Relaxed structures: amorphous Zn65Al35 oxide

A learned potential made each cell by melting and quenching, and DFT then relaxed it at 0 K.

A cell of the glass, with its volume free (Al16O54Zn30), relaxed in r2SCAN+rVV10:
100
Lattice="10.747 0 0 0 10.747 0 0 0 10.747" pbc="T T T"
Al 2.308 5.075 0.171
O 6.131 3.371 0.285
Zn 6.967 6.48 0.474
O 3.522 0.781 0.63
O 8.522 5.338 0.593
O 3.145 6.495 0.585
Zn 1.642 0.55 0.742
O 3.287 3.765 0.838
O 0.681 5.008 0.89
O 10.186 8.319 0.874
O 7.387 8.61 0.883
Al 4.783 10.325 0.869
O 4.027 8.778 0.997
Zn 7.859 3.352 1.106
Zn 9.952 6.456 1.277
O 9.283 0.228 1.398
Al 8.881 9.325 1.573
Zn 5.104 4.391 1.668
O 5.533 6.239 1.769
Al 3.995 7.265 2.009
O 5.846 0.215 2.059
O 1.171 1.613 2.246
Zn 2.798 2.711 2.437
Zn 9.884 1.617 2.555
O 8.614 3.032 2.813
Zn 1.268 5.285 2.916
Zn 6.676 8.233 2.915
O 4.807 2.84 3.016
O 10.444 6.441 3.186
O 2.576 6.812 3.172
O 8.346 9.222 3.249
O 4.844 8.313 3.313
Al 5.57 1.237 3.414
Zn 1.027 8.045 3.53
O 2.174 9.571 3.5
Zn 1.365 0.476 3.834
O 2.112 3.879 3.832
O 7.562 6.861 4.073
Al 3.827 9.479 4.104
O 10.152 0.469 4.219
O 4.322 0.401 4.385
Al 9.277 6.926 4.431
Al 7.973 3.019 4.459
O 6.89 1.59 4.556
Al 9.177 9.839 4.644
Zn 4.991 3.817 4.747
O 4.758 5.725 4.892
O 10.247 8.436 4.859
O 6.929 4.309 4.987
Zn 3.247 6.809 5.078
Al 6.482 6.003 5.172
Al 2.16 3.229 5.427
O 1.675 1.512 5.49
O 9.348 2.936 5.552
O 3.822 8.745 5.7
Zn 10.465 1.444 5.895
O 9.476 6.204 6
Zn 3.575 0.919 6.106
O 3.822 2.954 6.069
O 8.412 10.173 6.197
Zn 7.034 0.944 6.417
Zn 9.967 4.493 6.398
O 1.837 7.16 6.405
O 1.242 4.221 6.507
Zn 5.539 8.638 6.614
O 6.439 6.945 6.684
Zn 10.711 7.532 6.697
O 5.718 10.458 7.144
Zn 2.685 8.878 7.311
O 10.239 0.826 7.736
O 7.421 2.308 7.706
Al 9.201 10.063 7.779
O 3.156 10.73 7.827
Zn 3.959 3.403 7.996
Zn 2.47 6.543 8.106
O 10.171 8.672 8.071
Al 1.207 3.896 8.222
Al 5.726 6.453 8.245
Zn 9.147 2.464 8.348
O 4.268 7.469 8.263
O 5.335 4.756 8.434
Zn 1.434 0.75 8.522
O 10.24 4.095 8.488
Al 4.819 0.22 8.553
O 2.154 2.516 8.571
O 4.886 1.919 8.918
Zn 6.477 3.231 9.061
O 1.923 8.259 9.066
O 2.112 5.056 9.166
O 8.22 10.115 9.257
O 6.687 7.346 9.452
Zn 0.258 8.746 9.88
Al 6.983 9.038 9.943
O 5.492 10.065 9.941
Zn 3.526 7.987 10.092
O 0.567 10.746 10.082
Zn 9.421 0.674 10.333
O 9.04 2.569 10.394
Zn 9.977 4.285 10.452
Zn 4.384 2.371 10.738

A cell of the glass, with its volume free (Al16O54Zn30), relaxed in r2SCAN+rVV10:
100
Lattice="10.5335 0 0 0 10.5335 0 0 0 10.5335" pbc="T T T"
O 0.241 4.331 0.006
Al 1.085 10.524 0.036
O 5.918 3.005 0.071
O 3.912 6.254 0.59
Zn 1.345 2.761 0.749
O 2.011 9.202 0.713
O 0.851 6.947 0.84
Zn 3.953 9.635 0.931
Zn 7.095 9.321 0.967
O 3.825 0.995 1.215
O 8.46 7.94 1.221
O 0.53 1.129 1.257
O 6.217 5.632 1.537
O 5.479 8.541 1.669
Zn 9.22 1.357 1.785
Zn 6.224 3.655 1.882
Zn 0.327 5.359 1.873
Zn 3.276 4.653 1.97
Al 4.75 6.902 2.028
Zn 7.927 6.324 2.121
Al 1.459 8.043 2.162
O 1.554 3.926 2.348
O 7.926 10.513 2.358
O 3.244 8.03 2.571
O 0.298 9.222 2.736
Al 4.066 1.54 2.845
O 4.53 3.235 2.805
O 9.161 4.947 2.885
O 7.408 2.626 3.03
Zn 8.994 8.928 3.001
Zn 0.977 0.315 3.361
O 4.168 5.807 3.401
O 1.086 6.717 3.406
Zn 4.618 9.213 3.547
O 5.35 0.545 3.582
Al 7.073 0.937 3.599
O 10.058 1.71 3.623
O 2.619 1.336 3.807
Zn 1.036 2.912 3.8
Al 8.202 3.921 4.012
O 8.419 7.418 4.086
Zn 5.025 4.399 4.447
Zn 10.057 6.419 4.396
Zn 2.804 6.916 4.367
O 6.913 5.097 4.478
O 5.723 7.94 4.602
Al 7.008 6.829 4.968
O 3.119 9 5.047
O 7.919 0.597 5.096
Al 9.595 1.306 5.377
O 8.852 3.075 5.379
O 0.319 10.478 5.375
Zn 3.219 2.137 5.595
O 1.547 3.199 5.57
O 4.806 3.194 5.942
Al 1.853 9.862 5.941
O 10.188 5.495 6.041
O 2.327 5.974 6.047
Zn 4.764 8.734 6.097
Al 1.184 4.686 6.374
Zn 7.106 0.337 6.789
O 2.532 0.737 6.762
O 7.136 6.703 6.753
Zn 8.466 3.138 7.207
O 1.604 8.602 7.193
O 9.831 1.645 7.274
O 4.294 7.268 7.311
O 5.564 9.916 7.346
Al 2.554 7.095 7.361
Zn 9.091 5.805 7.528
Al 5.318 3.131 7.63
O 8.553 9.777 7.621
Zn 1.195 2.014 7.703
Zn 10.393 8.914 7.849
O 6.846 2.11 7.939
Al 5.731 6.456 7.85
O 1.235 3.975 7.996
Zn 7.861 8.113 8.141
O 5.382 4.803 8.336
Zn 3.368 0.331 8.45
O 4.331 2.029 8.532
O 8.253 4.465 8.538
O 9.556 7.296 8.623
Zn 9.268 0.606 8.87
O 2.083 6.366 8.877
Al 5.557 9.284 8.988
O 6.258 7.65 9.109
O 1.775 1.146 9.435
Al 1.651 4.771 9.488
O 3.896 9.28 9.477
Al 6.781 1.716 9.734
O 10.286 9.72 9.758
Zn 9.175 3.645 9.91
O 6.479 10.482 9.969
O 8.507 1.842 10.301
Zn 5.225 5.037 10.284
Zn 2.654 7.553 10.279
Zn 3.933 2.292 10.359
O 2.858 3.902 10.493
Zn 9.908 7.814 10.473

A cell of the glass, with its volume free (Al16O54Zn30), relaxed in r2SCAN+rVV10:
100
Lattice="10.753 0 0 0 10.753 0 0 0 10.753" pbc="T T T"
O 8.301 8.121 0.006
Zn 6.351 8.907 0.141
Zn 6.741 0.802 0.256
Zn 7.737 3.834 0.499
Al 2.729 8.7 0.456
O 1.338 5.159 0.695
Al 5.508 6.029 0.739
O 6.07 2.562 0.774
O 1.052 8.243 0.921
O 7.25 5.675 0.99
Al 8.347 7.027 1.419
Zn 9.742 1.503 1.597
Al 0.812 6.623 1.565
O 6.348 10.148 1.555
O 0.865 0.792 1.749
O 9.043 3.254 1.679
O 9.87 6.331 1.865
O 3.739 8.856 1.856
O 4.179 1.007 2.323
Zn 1.869 4.409 2.367
O 5.068 6.345 2.395
Al 4.802 10.15 2.382
Zn 5.536 2.322 2.588
Zn 2.386 1.251 2.843
O 2.067 6.416 2.816
O 9.357 0.212 2.967
Zn 9.374 4.645 2.965
O 7.883 7.701 2.976
Zn 0.392 10.163 3.065
Zn 3.687 7.41 3.184
O 2.659 3.089 3.451
Zn 6.256 5.667 3.683
O 0.315 4.734 3.813
O 6.794 1.6 3.993
O 5.514 3.765 4.009
O 0.446 8.429 3.951
Zn 9.313 8.334 4.094
Zn 6.65 8.647 4.064
O 5.14 9.754 4.064
Al 8.315 0.699 4.233
O 1.815 0.131 4.442
O 7.927 4.8 4.393
Zn 1.05 6.529 4.433
Al 3.927 3.385 4.666
Al 7.208 3.189 4.895
O 3.372 7.831 5.045
O 8.044 9.866 4.974
Zn 1.182 3.76 5.099
Zn 5.461 0.465 5.178
O 8.84 2.143 5.201
O 6.154 7.041 5.228
Zn 1.95 9.095 5.206
O 4.12 1.912 5.644
O 3.005 4.474 5.614
Zn 7.87 6.272 5.909
Zn 2.328 1.15 5.973
O 9.338 7.611 6.001
Al 4.712 7.553 6.143
O 0.818 2.523 6.449
O 1.138 6.197 6.353
Al 9.866 2.048 6.62
O 6.655 3.459 6.568
Zn 8.88 9.581 6.668
O 6.252 0.54 6.928
O 0.958 8.906 6.946
Al 2.641 5.451 6.992
Al 0.034 7.376 7.01
O 10.057 0.368 7.139
Zn 5.318 2.225 7.296
O 4.064 6.389 7.298
O 5.141 8.739 7.397
O 2.258 0.594 7.839
O 7.813 5.78 7.762
O 9.107 3.033 7.882
Al 7.647 4.057 7.908
Al 0.755 10.385 7.888
Al 6.288 9.923 7.992
O 7.901 9.194 8.292
Zn 1.736 2.731 8.368
O 2.308 4.524 8.417
O 10.264 7.098 8.64
Zn 4.367 7.522 8.833
Zn 8.316 7.212 8.924
O 4.397 2.323 8.994
Zn 3.878 0.455 9.228
O 6.903 3.705 9.442
Zn 9.549 2.104 9.499
O 0.175 9.881 9.479
O 5.758 10.451 9.591
O 0.643 2.062 9.746
Zn 0.722 7.957 9.748
O 2.727 7.447 9.901
Zn 9.034 9.796 9.931
Al 5.295 3.331 10.109
Zn 2.666 5.337 10.11
O 5.506 7.348 10.347
O 2.842 10.251 10.452
Zn 1.215 0.487 10.648
O 8.67 0.84 10.632
O 4.518 4.776 10.717

A cell of the glass, with its volume free (Al16O54Zn30), relaxed in r2SCAN+rVV10:
100
Lattice="10.7002 0 0 0 10.7002 0 0 0 10.7002" pbc="T T T"
Zn 10.265 9.267 0.032
O 7.183 7.534 0.238
Al 3.466 4.904 0.259
O 1.753 5.244 0.366
O 4.427 6.358 0.525
O 8.294 9.845 0.597
Zn 2.983 1.841 0.931
O 6.807 4.31 0.915
Al 0.463 6.301 0.923
O 4.06 3.511 1.136
Zn 0.054 3.099 1.29
O 3.107 8.887 1.271
O 8.846 2.542 1.352
Al 4.644 9.797 1.392
Zn 8.998 0.65 1.629
O 0.122 10.294 1.554
O 10.156 5.056 1.768
Zn 7.55 8.352 1.959
O 4.123 0.607 2.088
Al 5.509 3.75 2.066
O 1.54 2.231 2.168
Zn 8.379 4.329 2.189
O 0.869 7.296 2.339
Zn 4.991 6.916 2.397
O 5.695 8.88 2.41
Al 2.203 8.395 2.728
O 6.063 2.336 3.029
Zn 10.214 9.067 2.972
O 5.121 5.093 3.074
Zn 0.733 0.701 3.174
O 8.805 7.847 3.343
O 9.242 0.242 3.528
Zn 0.25 5.647 3.548
Al 4.731 1.268 3.591
O 3.482 7.535 3.646
Zn 2.007 3.2 3.822
O 2.074 5.097 3.788
O 1.333 9.48 3.865
O 7.96 4.52 4.094
O 6.235 7.244 4.24
O 3.778 2.496 4.451
Zn 4.954 8.742 4.541
Zn 7.155 2.774 4.601
Zn 6.088 5.417 4.668
O 4.866 0.01 4.84
O 0.83 1.929 4.757
Al 2.893 6.252 4.805
Al 7.787 7.825 4.771
Al 8.667 0.152 5.14
O 10.409 5.139 5.288
O 7.701 9.421 5.467
Al 8.721 5.127 5.605
O 7.608 1.384 5.821
Al 4.271 3.511 5.79
Zn 1.215 8.92 5.754
O 5.991 3.871 5.866
O 3.712 5.162 5.946
O 2.361 7.408 6.005
O 8.086 6.698 6.09
Al 0.676 1.077 6.24
O 10.011 10.649 6.231
Zn 3.795 0.726 6.399
O 5.272 8.384 6.591
Zn 6.285 10.118 6.606
O 2.02 10.686 6.635
Zn 10.669 3.932 6.805
O 8.53 4.02 6.973
O 3.771 2.602 7.179
Zn 3.624 8.023 7.423
Zn 6.801 7.475 7.514
O 0.29 8.454 7.474
O 0.29 2.171 7.552
Zn 7.768 2.158 7.56
Zn 6.691 4.505 7.663
Zn 2.991 5.323 7.727
O 5.239 0.43 7.791
Zn 9.394 9.494 7.785
O 0.976 5.05 7.996
O 7.615 9.095 8.442
Zn 1.491 9.825 8.396
O 6.145 6.037 8.549
Zn 0.733 6.917 8.511
Al 4.437 2.708 8.822
O 2.77 6.915 8.777
O 6.204 2.982 8.872
O 3.24 9.42 8.999
Al 10.375 1.584 9.121
O 8.66 1.873 9.2
O 10.58 10.528 9.201
O 3.522 4.176 9.313
Al 4.472 10.623 9.251
Zn 1.384 3.987 9.49
O 3.812 1.419 9.877
Al 7.158 9.111 10.16
O 0.655 2.468 10.255
O 0.03 7.417 10.34
Zn 7.584 2.862 10.444
Zn 3.28 7.818 10.351
Zn 6.28 5.94 10.454
O 5.504 9.852 10.483

A cell of the glass, with its volume free (Al16O54Zn30), relaxed in r2SCAN+rVV10:
100
Lattice="10.6142 0 0 0 10.6142 0 0 0 10.6142" pbc="T T T"
O 9.482 0.376 0.019
Zn 3.471 6.701 0.336
Al 0.535 0.871 0.389
Al 4.128 3.735 0.474
Al 1.004 3.95 0.459
O 7.163 5.979 0.647
Zn 0.982 8.4 0.652
Zn 8.635 7.096 1.034
O 4.246 10.165 0.998
Zn 5.631 8.732 1.084
O 7.522 9.206 1.076
O 7.192 1.57 1.191
Al 8.274 0.18 1.276
Zn 5.028 1.241 1.347
O 0.771 2.372 1.262
O 4.04 5.218 1.581
O 0.993 10.24 1.609
O 2.501 7.791 1.671
O 0.776 5.043 1.84
O 3.744 2.79 2.042
Zn 5.828 5.963 2.021
Zn 2.851 9.633 2.283
Zn 6.915 2.757 2.746
Zn 2.014 6.26 2.738
O 5.692 7.71 2.771
O 8.876 0.113 2.905
Zn 1.813 1.96 2.864
O 8.709 7.08 3.025
Zn 7.592 8.698 3.058
Al 4.073 4.161 3.271
Zn 10.414 4.156 3.297
O 5.881 4.354 3.251
O 5.692 1.176 3.379
Zn 0.088 10.098 3.412
O 8.507 3.564 3.509
O 2.78 0.392 3.627
O 0.72 8.235 3.864
Zn 9.161 1.648 4.147
O 0.408 2.499 4.132
Zn 7.603 5.146 4.118
O 3.164 5.501 4.08
Al 4.129 1.272 4.277
Al 9.93 7.234 4.276
O 3.72 2.93 4.598
O 10.355 5.587 4.694
Zn 5.615 7.782 4.742
O 6.861 9.296 4.691
Al 6.469 0.332 4.755
O 10.176 0.159 5.246
O 6.824 6.299 5.42
Zn 1.826 8.495 5.432
O 7.638 1.37 5.465
O 3.789 8.371 5.584
O 4.892 0.433 5.662
Zn 3.281 6.238 5.804
O 9.351 7.97 5.776
Zn 0.154 2.038 6.12
Zn 2.692 3.004 6.157
Al 0.326 5.408 6.357
Al 9.936 9.511 6.422
O 1.502 6.73 6.521
O 1.077 3.903 6.725
Zn 5.991 5.149 6.745
Al 4.423 9.666 6.654
O 1.768 1.364 6.948
Zn 8.221 6.838 6.898
Al 7.558 2.24 6.976
O 6.225 3.345 6.962
O 0.995 9.334 7.025
O 9.21 2.701 7.298
O 5.846 8.894 7.312
O 4.317 5.948 7.369
O 9.581 5.514 7.486
O 3.468 3.394 7.905
O 8.983 9.694 7.882
Zn 7.151 10.05 7.905
O 3.557 10.235 8.05
Al 1.796 10.593 8.105
O 6.835 1.254 8.331
Zn 5.049 2.4 8.312
O 6.953 6.348 8.305
Zn 1.559 7.579 8.302
Zn 5.296 7.399 8.393
Al 9.392 4.04 8.47
Zn 1.589 2.801 8.598
Al 3.522 4.972 8.742
O 2.502 6.291 9.321
O 7.862 3.949 9.398
O 1.378 1.039 9.489
O 1.646 9.119 9.496
O 0.072 3.815 9.594
Zn 9.6 9.311 9.608
Al 6.769 5.3 9.709
O 5.025 4.879 9.78
Zn 3.585 9.53 9.881
Zn 7.136 2.284 10.036
O 4.765 7.951 10.136
O 5.094 2.387 10.343
O 2.593 3.905 10.263
O 9.986 7.737 10.543
